Relaxed structures from a DFT study of interstitial H near the interface of amorphous Al2O3 on amorphous InGaZnO4

They can include metastable forms and reference structures, such as a clean host or a free molecule. Learned potentials proposed many of the starting structures, and made any amorphous part.

A periodic cell (Al52Ga20HIn20O158Zn20, charge -1), relaxed in r2SCAN:
271
Lattice="11 0 0 0 11 0 0 0 25.6374" pbc="T T T"
O 7.642 9.479 0.144
O 0.281 9.876 0.158
Ga 8.34 3.724 0.342
In 2.607 4.147 0.431
O 5.734 7.208 0.647
Zn 7.029 0.245 0.669
Zn 3.478 0.685 0.737
Ga 5.738 5.324 1.093
O 8.87 5.364 1.076
In 3.605 7.599 1.103
O 1.379 7.706 1.123
In 9.44 9.075 1.053
O 5.817 3.194 1.198
In 10.879 6.152 1.178
O 3.881 5.471 1.33
O 2.489 2.485 1.633
O 9.238 2.689 1.599
Zn 0.24 2.832 1.632
O 3.331 9.805 1.59
O 0.39 0.845 1.69
Zn 1.444 9.672 1.813
H 4.205 1.158 2.148
O 0.769 4.59 2.264
O 6.124 0.089 2.399
Ga 5.686 1.956 2.529
O 8.844 10.541 2.473
O 9.652 7.538 2.562
O 6.401 5.604 2.877
Zn 8.438 5.806 2.971
Ga 10.376 0.3 3.092
O 4.342 7.761 3.11
Ga 2.849 2.095 3.393
Zn 8.809 2.877 3.451
O 0.422 9.737 3.515
In 4.296 9.951 3.476
O 7.088 2.115 3.786
O 1.087 6.795 3.793
O 4.575 2.765 3.88
Zn 4.995 4.727 3.949
Ga 1.323 4.937 3.996
Ga 10.741 8.016 4.004
In 7.4 10.907 4.145
O 2.901 0.431 4.176
O 9.301 4.535 4.274
Zn 2.911 7.174 4.293
In 6.04 7.385 4.338
O 1.658 3.064 4.405
O 10.096 1.48 4.473
O 3.214 5.242 4.567
O 5.963 9.447 4.634
O 7.93 6.932 5.031
Zn 1.618 10.243 5.032
O 2.97 8.89 5.148
Ga 5.767 2.458 5.439
O 6.173 4.281 5.537
O 8.778 10.06 5.487
Zn 0.114 2.981 5.638
O 10.648 8.151 5.815
O 0.841 4.925 5.926
O 6.697 0.978 5.975
In 8.257 5.01 5.975
O 5.063 6.849 6.153
In 2.807 4.031 6.334
In 9.764 0.566 6.471
O 4.192 2.335 6.571
In 8.666 8.252 6.624
Zn 0.286 6.547 6.747
O 0.812 10.765 6.731
In 3.889 8.329 6.934
O 9.74 2.64 7.033
Zn 2.768 0.952 7.059
O 1.513 2.521 7.167
O 4.168 10.43 7.318
Zn 5.633 5.387 7.36
O 9.394 6.31 7.41
O 1.744 7.692 7.618
In 6.354 10.848 7.649
O 7.419 4.428 7.811
O 7.042 8.843 7.825
Ga 0.802 9.297 7.871
O 3.982 4.511 8.024
O 8.447 0.418 8.148
In 8.086 2.551 8.502
Ga 4.416 2.72 8.528
O 10.114 9.052 8.636
O 6.076 1.877 8.661
In 0.252 3.054 8.77
Zn 8.528 5.512 9.034
O 4.184 8.345 9.05
O 3.322 1.189 9.115
Ga 3.868 10.245 9.218
O 5.92 6.124 9.256
O 1.945 9.781 9.33
O 10.928 1.153 9.587
O 9.443 3.81 9.64
Zn 2.251 7.616 9.574
In 6.291 8.157 9.656
O 5.678 10.398 9.844
O 1.689 3.894 10.003
In 9.356 10.92 9.99
Zn 1.637 0.535 10.092
Ga 9.985 7.895 10.135
O 8.315 7.063 10.235
Ga 4.683 5.283 10.306
O 4.544 3.419 10.369
O 0.49 6.926 10.389
Zn 6.106 1.283 10.557
O 8.061 1.502 10.591
O 3.198 6.407 10.751
Ga 2.886 2.995 11.169
O 9.754 9.361 11.306
In 1.216 5.319 11.591
O 2.191 1.388 11.694
In 9.215 2.843 11.69
O 3.39 9.345 11.816
O 5.437 5.915 11.999
Zn 7.526 6.258 11.956
Ga 4.226 7.496 11.962
O 5.902 8.47 11.955
O 5.216 1.218 12.24
O 10.968 3.674 12.252
Zn 5.026 10.317 12.333
O 8.127 4.514 12.384
O 2.846 4.22 12.52
O 10.126 1.064 12.76
Ga 0.95 1.26 13.03
Ga 9.801 8.923 13.1
O 8.31 7.728 13.216
Ga 2.3 9.111 13.311
Zn 4.363 4.881 13.407
O 0.556 8.268 13.416
O 3.268 7.343 13.5
O 0.615 5.598 13.648
Ga 5.931 2.024 13.688
O 7.783 2.167 13.778
Ga 6.698 8.425 13.756
O 1.54 10.743 13.903
O 5.878 3.832 14.014
Al 0.072 3.981 14.035
Al 7.764 4.04 14.043
O 6.265 10.18 14.052
O 1.01 2.511 14.333
Al 0.666 6.976 14.646
O 9.496 9.918 14.594
In 9.317 1.052 14.772
O 9.455 3.798 14.831
O 7.481 5.563 15.026
O 3.127 9.224 15.099
O 5.746 7.593 15.21
O 4.137 5.684 15.334
Al 3.662 7.499 15.314
O 5.324 1.433 15.377
O 10.223 7.224 15.611
Al 1.958 10.43 15.641
O 1.992 6.77 15.747
Al 6.197 10.913 15.657
O 3.084 3.389 15.837
Al 5.839 5.666 15.808
Al 8.657 6.474 16.037
Al 1.417 2.509 16.082
O 0.681 4.254 16.114
Al 2.468 5.04 16.081
Al 9.84 8.964 16.063
O 7.838 0.288 16.218
O 2.258 0.986 16.312
Al 4.604 2.742 16.414
O 8.196 8.227 16.352
O 0.48 9.659 16.369
O 10.543 1.857 16.457
Al 9.837 3.56 16.655
O 5.754 4.082 16.769
O 5.541 9.737 16.784
Al 6.52 8.201 16.921
O 8.083 2.787 17.229
O 8.934 5.126 17.184
O 3.977 7.654 17.289
O 6.654 6.374 17.354
Al 7.29 4.301 17.614
O 2.741 10.151 17.702
Al 7.906 1.132 17.769
Al 4.204 9.301 17.845
O 4.301 1.92 17.932
O 2.543 5.202 17.855
O 1.546 2.565 18.067
Al 0.995 9.575 18.082
Al 2.64 1.039 18.152
Al 2.745 6.869 18.326
O 10.319 3.493 18.495
O 1.379 7.935 18.548
O 6.492 0.518 18.642
Al 1.158 4.298 18.615
O 10.19 9.083 18.551
Al 10.893 1.777 18.654
O 6.755 8.488 18.702
O 0.878 0.195 18.835
O 9.33 0.798 18.755
O 0.116 5.735 18.859
Al 7.206 6.771 19.135
Al 9.461 5.03 19.205
O 7.471 4.722 19.323
O 8.945 6.818 19.322
Al 10.7 7.422 19.26
Al 5.123 1.496 19.474
O 4.56 9.332 19.629
Al 9.482 10.286 19.658
Al 6.388 9.951 19.791
O 3.34 0.875 19.895
O 3.456 6.738 19.946
O 1.87 4.241 20.331
O 5.946 6.372 20.329
O 0.452 1.901 20.46
O 5.988 2.786 20.452
O 7.996 10.169 20.516
Al 0.984 0.184 20.73
Al 4.849 7.751 20.741
Al 6.15 4.609 20.778
O 2.075 9.741 20.844
O 5.569 0.335 20.876
O 9.774 4.688 20.932
Al 2.95 5.464 21.049
O 0.125 7.451 20.982
Al 3.766 10.456 20.96
O 10.455 10.351 21.081
O 6.211 8.758 21.445
Al 1.305 2.998 21.474
O 4.376 4.555 21.614
Al 6.592 1.642 21.828
Al 0.064 5.765 21.811
Al 1.672 8.155 21.768
O 3.627 8.245 22.007
Al 7.583 9.607 22.144
O 8.258 2.326 22.236
O 1.839 6.269 22.158
O 7.176 4.847 22.29
Al 8.858 4.194 22.38
O 1.015 0.435 22.549
O 2.697 2.448 22.495
O 0.454 3.984 22.632
O 3.875 10.931 22.77
Al 4.15 3.364 22.912
Al 10.603 10.207 22.871
O 6.971 0.092 23.011
O 9.056 9.048 22.97
O 5.616 2.401 23.134
O 9.778 5.934 23.063
Al 2.477 0.853 23.323
O 0.764 8.816 23.259
O 5.016 6.413 23.581
Al 4.157 7.894 23.637
Al 6.568 5.732 23.716
Al 9.269 7.442 23.756
Al 5.343 10.833 23.784
Al 8.711 1.723 23.861
O 9.966 0.487 24.142
O 9.283 3.557 24.168
O 7.571 7.141 24.172
O 5.372 9.112 24.245
Al 0.072 3.902 24.319
O 4.059 3.504 24.673
O 2.836 8.022 24.759
O 2.162 0.544 24.988
Al 5.726 2.666 25.046
Al 1.05 8.354 25.005
O 6.674 4.574 25.098
O 7.534 1.949 25.198
O 0.937 5.134 25.214
O 10.257 7.628 25.221
Al 6.59 8.226 25.19
O 5.2 0.83 25.25
O 0.474 2.506 25.26
Al 0.413 0.711 25.464

A periodic cell (Al52Ga20HIn20O158Zn20, charge -1), relaxed in r2SCAN:
271
Lattice="11 0 0 0 11 0 0 0 25.6374" pbc="T T T"
Ga 8.296 3.804 0.224
O 0.228 9.914 0.211
O 7.533 9.425 0.288
In 2.585 3.948 0.525
O 5.626 7.211 0.612
Zn 3.507 0.529 0.705
Zn 6.778 0.045 0.925
O 8.936 5.4 0.984
Ga 5.647 5.32 1.065
In 10.942 6.126 1.136
In 3.542 7.563 1.102
O 1.356 7.726 1.109
In 9.391 9.048 1.081
O 5.718 3.283 1.189
O 3.792 5.431 1.333
H 7.348 1.407 1.504
O 9.12 2.801 1.585
Zn 0.025 2.872 1.634
O 0.291 0.931 1.719
O 2.951 2.162 1.654
O 3.288 9.819 1.659
Zn 1.414 9.655 1.821
O 0.928 4.475 2.17
Ga 6.015 2.005 2.471
O 9.652 7.481 2.538
O 8.778 10.428 2.61
O 5.623 0.139 2.673
O 6.396 5.595 2.841
Zn 8.437 5.756 2.875
Ga 10.322 0.253 3.118
O 4.304 7.714 3.114
Ga 2.927 2.002 3.471
Zn 8.874 2.847 3.492
O 0.393 9.695 3.501
In 4.207 9.858 3.627
O 1.081 6.703 3.706
O 4.689 2.637 3.804
O 7.206 2.051 3.909
Zn 5.013 4.623 3.892
Ga 1.364 4.859 3.954
Ga 10.738 7.936 3.971
O 9.332 4.559 4.22
In 7.295 10.822 4.226
O 2.869 0.39 4.332
Zn 2.898 7.087 4.293
In 6.017 7.282 4.342
O 1.677 3.005 4.353
O 10.136 1.453 4.499
O 3.24 5.159 4.53
O 5.943 9.313 4.726
O 7.91 6.898 5.071
Zn 1.526 10.153 5.063
O 2.892 8.799 5.171
Ga 5.774 2.411 5.431
O 6.185 4.239 5.503
O 8.753 10.043 5.546
Zn 0.172 2.912 5.649
O 10.652 8.097 5.77
O 0.872 4.894 5.891
In 8.283 4.98 5.946
O 6.613 0.896 6.007
O 4.999 6.772 6.152
In 2.825 4.039 6.352
In 9.752 0.548 6.502
O 4.189 2.339 6.549
In 8.669 8.216 6.628
Zn 0.299 6.515 6.736
O 0.783 10.733 6.758
In 3.885 8.285 6.947
Zn 2.798 0.92 6.983
O 9.745 2.633 7.03
O 1.529 2.502 7.159
O 4.145 10.384 7.314
Zn 5.648 5.35 7.359
O 9.423 6.276 7.406
O 1.728 7.671 7.636
In 6.352 10.802 7.699
O 7.431 4.418 7.785
O 7.053 8.804 7.858
Ga 0.798 9.282 7.914
O 3.988 4.49 8.042
O 8.434 0.416 8.176
In 8.078 2.546 8.511
Ga 4.401 2.693 8.533
O 10.102 9.031 8.643
O 6.068 1.874 8.666
In 0.249 3.04 8.763
Zn 8.536 5.501 9.023
O 3.316 1.165 9.089
O 4.183 8.321 9.062
Ga 3.854 10.222 9.218
O 5.924 6.092 9.259
O 1.94 9.761 9.36
O 10.923 1.135 9.568
O 9.44 3.798 9.643
Zn 2.244 7.594 9.588
In 6.289 8.123 9.675
O 5.664 10.392 9.845
O 1.676 3.889 10.002
In 9.345 10.926 10.022
Zn 1.639 0.54 10.075
Ga 9.973 7.887 10.148
O 8.313 7.04 10.242
Ga 4.679 5.264 10.309
O 4.53 3.4 10.381
O 0.481 6.921 10.402
Zn 6.089 1.288 10.563
O 8.046 1.507 10.605
O 3.195 6.388 10.757
Ga 2.872 2.998 11.18
O 9.737 9.355 11.316
In 1.197 5.313 11.596
O 2.179 1.387 11.686
In 9.205 2.845 11.702
O 3.394 9.34 11.813
O 5.432 5.908 12
Zn 7.523 6.257 11.967
Ga 4.222 7.488 11.962
O 5.903 8.461 11.957
O 5.206 1.212 12.246
O 10.965 3.662 12.264
Zn 5.023 10.311 12.339
O 8.121 4.515 12.392
O 2.829 4.22 12.533
O 10.115 1.051 12.752
Ga 0.938 1.26 13.023
Ga 9.798 8.931 13.116
O 8.31 7.731 13.227
Ga 2.299 9.114 13.308
Zn 4.353 4.88 13.412
O 0.552 8.277 13.415
O 3.263 7.346 13.5
O 0.583 5.61 13.641
Ga 5.925 2.023 13.689
O 7.777 2.167 13.776
Ga 6.697 8.427 13.763
O 1.542 10.748 13.895
O 5.87 3.83 14.014
Al 7.754 4.042 14.049
Al 0.069 3.986 14.053
O 6.263 10.182 14.052
O 0.991 2.499 14.336
Al 0.656 6.984 14.644
O 9.496 9.926 14.611
In 9.315 1.059 14.776
O 9.443 3.795 14.835
O 7.472 5.57 15.025
O 3.13 9.235 15.094
O 5.741 7.599 15.213
O 4.133 5.693 15.333
Al 3.657 7.508 15.314
O 5.317 1.438 15.378
O 10.221 7.238 15.619
Al 1.96 10.441 15.634
O 1.987 6.78 15.735
Al 6.193 10.919 15.657
O 3.08 3.401 15.828
Al 5.833 5.678 15.813
Al 8.653 6.486 16.03
Al 1.417 2.52 16.079
O 0.677 4.267 16.081
Al 2.464 5.053 16.075
Al 9.841 8.975 16.089
O 7.83 0.303 16.217
O 2.255 0.996 16.309
Al 4.599 2.751 16.413
O 8.189 8.235 16.351
O 0.489 9.668 16.365
O 10.539 1.871 16.472
Al 9.822 3.573 16.657
O 5.748 4.092 16.77
O 5.537 9.744 16.783
Al 6.515 8.209 16.924
O 8.074 2.805 17.23
O 8.927 5.142 17.181
O 3.97 7.665 17.288
O 6.644 6.381 17.359
Al 7.282 4.32 17.619
O 2.742 10.166 17.702
Al 7.891 1.15 17.768
O 2.536 5.221 17.848
Al 4.202 9.312 17.846
O 4.291 1.934 17.932
O 1.544 2.588 18.055
Al 1.002 9.593 18.078
Al 2.635 1.053 18.15
Al 2.746 6.883 18.337
O 10.317 3.517 18.487
O 1.378 7.952 18.55
O 10.181 9.101 18.523
O 6.477 0.533 18.638
Al 10.881 1.796 18.624
Al 1.161 4.316 18.62
O 9.319 0.815 18.745
O 6.749 8.499 18.702
O 0.868 0.22 18.817
O 0.117 5.754 18.86
Al 7.202 6.785 19.139
Al 9.462 5.048 19.205
Al 10.694 7.441 19.25
O 7.472 4.738 19.328
O 8.942 6.835 19.315
Al 5.106 1.505 19.477
O 4.556 9.345 19.626
Al 9.47 10.302 19.641
Al 6.377 9.966 19.789
O 3.334 0.88 19.895
O 3.465 6.754 19.955
O 1.891 4.267 20.321
O 5.944 6.387 20.334
O 0.443 1.938 20.437
O 5.967 2.808 20.444
O 7.988 10.18 20.503
Al 0.963 0.222 20.712
Al 6.14 4.624 20.782
Al 4.851 7.769 20.757
O 2.038 9.775 20.82
O 5.567 0.346 20.876
O 9.79 4.713 20.932
O 0.103 7.494 20.974
Al 3.746 10.447 20.97
Al 2.951 5.491 21.067
O 10.434 10.386 21.067
O 6.213 8.777 21.448
Al 1.304 3.028 21.454
O 4.368 4.568 21.642
Al 6.588 1.666 21.81
Al 0.065 5.811 21.809
Al 1.644 8.207 21.754
O 3.612 8.347 21.982
O 1.839 6.339 22.143
Al 7.577 9.641 22.14
O 8.249 2.377 22.185
O 7.162 4.874 22.296
Al 8.855 4.24 22.37
O 0.985 0.476 22.527
O 2.669 2.449 22.486
O 0.522 4.058 22.618
O 3.859 10.955 22.777
Al 4.12 3.348 22.911
Al 10.584 10.266 22.863
O 6.995 0.133 23.003
O 9.762 5.996 23.038
O 9.048 9.11 22.988
O 5.54 2.321 23.116
Al 2.447 0.857 23.316
O 0.744 8.876 23.255
O 5.005 6.534 23.497
Al 4.126 8.002 23.622
Al 6.532 5.807 23.684
Al 8.699 1.796 23.817
Al 9.255 7.491 23.752
Al 5.356 10.921 23.764
O 9.382 3.602 24.107
O 9.969 0.573 24.155
O 7.55 7.206 24.156
O 5.359 9.192 24.242
Al 0.15 3.939 24.304
O 4.038 3.488 24.672
O 2.814 8.108 24.76
O 2.117 0.513 24.971
O 7.486 2.244 24.999
Al 1.02 8.412 24.996
Al 5.705 2.677 25.051
O 6.624 4.714 25.096
O 1.019 5.154 25.206
O 10.247 7.671 25.212
Al 6.518 8.228 25.181
O 5.211 0.82 25.308
O 0.586 2.571 25.32
Al 0.396 0.746 25.489

A periodic cell (Al52Ga20HIn20O158Zn20, net moment 1 μB), relaxed in r2SCAN:
271
Lattice="11 0 0 0 11 0 0 0 25.6374" pbc="T T T"
O 7.586 9.479 0.186
O 0.267 9.93 0.208
Ga 8.342 3.745 0.311
In 2.55 3.929 0.478
Zn 6.974 0.245 0.702
Zn 3.554 0.526 0.687
O 5.812 7.295 0.757
Ga 5.669 5.109 1.105
O 8.97 5.325 1.1
In 3.447 7.507 1.102
O 1.329 7.743 1.125
In 9.416 9.076 1.057
O 5.789 3.154 1.171
O 3.853 5.425 1.193
In 10.936 6.131 1.164
O 3.071 2.198 1.635
O 9.104 2.65 1.599
O 3.33 9.776 1.577
O 0.407 0.947 1.732
Zn 0.008 2.877 1.667
H 5.973 7.567 1.673
Zn 1.445 9.716 1.835
O 0.963 4.469 2.151
O 5.789 0.245 2.316
O 8.781 10.597 2.436
O 9.643 7.527 2.538
Ga 5.787 2.062 2.597
O 6.387 5.528 2.818
Zn 8.451 5.806 2.986
O 4.377 7.673 3.038
Ga 10.355 0.292 3.094
Ga 2.835 2.02 3.44
Zn 8.857 2.864 3.514
O 0.392 9.722 3.492
In 4.283 9.87 3.478
O 1.102 6.721 3.661
O 7.181 2.037 3.789
O 4.595 2.663 3.898
Zn 5.037 4.677 4.027
Ga 1.354 4.873 3.958
Ga 10.761 7.959 3.965
O 2.887 0.335 4.106
In 7.404 10.9 4.161
O 1.609 3.003 4.34
O 9.373 4.537 4.25
Zn 2.93 7.099 4.27
In 6.037 7.312 4.436
O 6.043 9.37 4.439
O 10.098 1.462 4.481
O 3.23 5.17 4.536
O 7.945 6.849 5.031
Zn 1.611 10.164 5.038
O 2.997 8.818 5.099
Ga 5.677 2.398 5.542
O 6.204 4.186 5.542
O 8.791 10.056 5.502
Zn 0.108 2.974 5.656
O 10.674 8.102 5.762
O 6.542 0.859 5.929
O 0.864 4.928 5.872
In 8.331 4.936 6.004
O 5.001 6.791 6.179
In 2.782 4.064 6.397
In 9.776 0.566 6.508
O 4.097 2.324 6.593
In 8.699 8.231 6.631
O 0.844 10.75 6.728
Zn 0.305 6.532 6.761
O 9.665 2.681 6.992
In 3.836 8.295 6.974
Zn 2.688 0.931 7.122
O 1.456 2.548 7.175
O 4.112 10.394 7.33
Zn 5.654 5.386 7.426
O 9.433 6.282 7.413
O 1.741 7.691 7.627
In 6.332 10.814 7.682
O 7.413 4.455 7.829
O 7.018 8.799 7.79
Ga 0.8 9.304 7.912
O 3.986 4.507 8.044
O 8.411 0.428 8.146
In 8.059 2.564 8.524
O 6.045 1.882 8.633
Ga 4.378 2.713 8.568
O 10.093 9.034 8.608
In 0.227 3.072 8.808
O 3.291 1.181 9.126
Zn 8.541 5.525 9.053
O 4.174 8.33 9.084
Ga 3.848 10.226 9.244
O 5.913 6.116 9.303
O 1.925 9.769 9.37
O 10.91 1.119 9.503
Zn 2.239 7.609 9.609
O 9.425 3.813 9.66
In 6.297 8.154 9.664
O 5.67 10.404 9.831
O 1.688 3.897 10.02
In 9.317 10.939 10.008
Zn 1.601 0.533 10.111
Ga 9.98 7.907 10.14
O 8.31 7.076 10.242
O 4.534 3.413 10.398
Ga 4.682 5.281 10.362
O 0.481 6.927 10.392
Zn 6.079 1.289 10.555
O 8.031 1.53 10.592
O 3.188 6.401 10.784
Ga 2.873 2.999 11.2
O 9.762 9.377 11.306
In 1.208 5.327 11.607
O 2.159 1.395 11.699
In 9.175 2.863 11.722
O 3.386 9.364 11.817
O 5.427 5.928 12.04
Zn 7.52 6.286 11.971
Ga 4.221 7.511 11.977
O 5.895 8.484 11.974
O 5.199 1.228 12.245
O 10.945 3.688 12.261
O 8.106 4.542 12.407
Zn 5.015 10.328 12.365
O 2.831 4.22 12.55
O 10.099 1.072 12.751
Ga 0.919 1.275 13.033
Ga 9.796 8.946 13.105
O 8.307 7.75 13.231
Ga 2.288 9.129 13.308
Zn 4.345 4.891 13.434
O 0.548 8.285 13.418
O 3.251 7.369 13.511
Ga 5.921 2.039 13.686
O 0.611 5.613 13.661
O 7.775 2.189 13.774
Ga 6.693 8.444 13.768
O 1.521 10.759 13.896
O 5.863 3.842 14.039
Al 0.052 4.001 14.044
Al 7.743 4.064 14.063
O 6.259 10.199 14.064
O 0.969 2.516 14.345
Al 0.66 6.998 14.65
O 9.489 9.941 14.604
In 9.307 1.073 14.776
O 9.437 3.82 14.847
O 7.467 5.583 15.05
O 3.123 9.255 15.104
O 5.739 7.616 15.228
O 4.122 5.711 15.344
Al 3.649 7.527 15.32
O 5.315 1.455 15.379
O 10.219 7.248 15.617
Al 1.944 10.457 15.624
Al 6.189 10.939 15.664
O 3.07 3.413 15.828
Al 5.823 5.699 15.824
O 1.98 6.799 15.761
Al 8.657 6.499 16.038
Al 1.407 2.533 16.083
O 0.668 4.276 16.117
Al 2.454 5.064 16.08
Al 9.835 8.986 16.073
O 7.829 0.322 16.222
O 2.245 1.006 16.308
Al 4.598 2.774 16.401
O 8.19 8.246 16.367
O 0.48 9.678 16.366
O 10.531 1.881 16.485
Al 9.827 3.59 16.664
O 5.739 4.114 16.782
O 5.541 9.766 16.8
Al 6.512 8.223 16.929
O 8.073 2.831 17.241
O 8.932 5.164 17.204
O 3.968 7.682 17.294
O 6.638 6.396 17.379
Al 7.276 4.346 17.621
O 2.739 10.184 17.721
Al 7.9 1.173 17.766
Al 4.196 9.328 17.843
O 4.293 1.952 17.922
O 2.532 5.222 17.855
Al 2.637 1.069 18.137
O 1.542 2.587 18.065
Al 0.995 9.597 18.073
Al 2.734 6.89 18.321
O 10.32 3.527 18.501
O 10.183 9.105 18.537
O 6.484 0.563 18.646
Al 10.883 1.801 18.629
Al 1.158 4.317 18.623
O 1.376 7.964 18.568
O 6.737 8.513 18.716
O 0.861 0.211 18.834
O 9.317 0.831 18.756
O 0.126 5.761 18.901
Al 7.204 6.801 19.146
Al 9.46 5.06 19.202
O 7.461 4.757 19.339
O 8.942 6.849 19.333
Al 10.694 7.454 19.267
Al 5.114 1.545 19.461
O 4.554 9.37 19.637
Al 9.485 10.315 19.64
Al 6.383 9.995 19.773
O 3.331 0.923 19.89
O 3.467 6.753 19.934
O 1.897 4.25 20.337
O 0.445 1.925 20.445
O 5.959 6.414 20.37
O 5.962 2.837 20.462
O 7.994 10.187 20.493
Al 0.976 0.209 20.713
Al 4.843 7.789 20.728
Al 6.161 4.652 20.792
O 5.569 0.38 20.872
O 9.76 4.718 20.935
O 2.085 9.766 20.863
Al 3.761 10.514 20.931
O 0.098 7.495 21
Al 2.95 5.495 21.052
O 10.446 10.375 21.076
Al 1.304 3.009 21.464
O 6.193 8.803 21.472
O 4.388 4.64 21.698
Al 6.597 1.679 21.802
Al 0.052 5.788 21.791
Al 1.659 8.176 21.768
O 3.62 8.184 22.025
O 1.812 6.284 22.146
Al 7.598 9.636 22.116
O 8.256 2.361 22.238
O 7.177 4.865 22.327
Al 8.875 4.206 22.387
O 1.002 0.477 22.53
O 2.697 2.465 22.493
O 0.433 3.978 22.625
O 3.865 10.937 22.746
Al 4.143 3.376 22.919
Al 10.607 10.256 22.863
O 7.002 0.122 22.997
O 9.056 9.088 22.978
O 5.602 2.385 23.123
O 9.79 5.94 23.079
Al 2.47 0.862 23.304
O 0.757 8.863 23.265
Al 9.303 7.473 23.738
Al 4.129 7.937 23.663
Al 5.354 10.861 23.718
Al 6.599 5.747 23.753
Al 8.688 1.72 23.855
O 5.088 6.527 23.878
O 9.994 0.546 24.167
O 9.31 3.547 24.196
O 7.613 7.157 24.185
O 5.348 9.161 24.239
Al 0.099 3.946 24.32
O 4.068 3.474 24.684
O 2.806 8.071 24.779
O 2.151 0.549 24.966
Al 5.7 2.594 25.018
Al 1.014 8.414 25.007
O 6.707 4.609 25.146
Al 6.585 8.259 25.096
O 5.191 0.799 25.221
O 7.499 1.953 25.177
O 0.994 5.166 25.196
O 10.26 7.669 25.215
O 0.585 2.59 25.341
Al 0.437 0.757 25.491
